Relaxed surfaces of MgNa2Nb4O8 (P2/m)

Miller indices refer to the conventional cell with roughly a = 5.1 Å, b = 2.9 Å, c = 11.1 Å, beta = 90.6°. A slab's termination, or an adsorbate's site, needn't be the most stable one. Unless it was free, the lattice is the bulk crystal's, which may come from another functional.

A (001) slab (2 Mg, 4 Na, 8 Nb and 16 O atoms), relaxed in r2SCAN:
30
Lattice="5.0674 0 0 0 5.8881 0 0 0 25.8744" pbc="T T F"
Na 2.509 1.162 7.493
Na 0.038 3.236 7.515
O 0.925 1.503 9.025
O 3.426 2.917 8.984
O 3.43 5.877 9.041
O 0.938 4.428 9.082
Nb 4.282 1.465 10.255
Nb 1.774 2.952 10.335
Nb 4.273 4.421 10.258
Nb 1.763 5.886 10.34
O 3.519 2.941 11.545
O 3.514 0.001 11.556
O 0.827 1.475 11.655
O 0.819 4.417 11.663
Mg 0 0.001 12.94
Mg 0 2.945 12.934
O 4.248 1.473 14.211
O 4.24 4.419 14.219
O 1.554 2.945 14.318
O 1.549 5.885 14.33
Nb 3.294 0.008 15.539
Nb 3.305 2.942 15.535
Nb 0.795 1.477 15.616
Nb 0.785 4.409 15.62
O 4.129 1.484 16.793
O 1.637 2.933 16.833
O 4.143 4.447 16.849
O 1.641 5.861 16.89
Na 5.029 0.292 18.359
Na 2.558 4.106 18.381

A (001) slab (1 Mg, 2 Na, 4 Nb and 8 O atoms), relaxed in r2SCAN with the first 7 atoms held:
15
Lattice="2.9441 0 0 0 5.0674 0 0 0 24.3124" pbc="T T F"
Nb 0 1.766 10.334
Nb 1.472 4.281 10.26
O 0 3.514 11.556
O 1.472 0.825 11.658
Mg 0 0 12.937
O 1.472 4.243 14.216
O 0 1.554 14.318
Na 0 0.08 7.423
Na 1.472 2.597 7.395
O 1.472 0.931 8.996
O 0 3.427 8.959
Nb 0 3.291 15.542
Nb 1.472 0.792 15.647
O 1.472 4.134 16.707
O 0 1.648 16.764
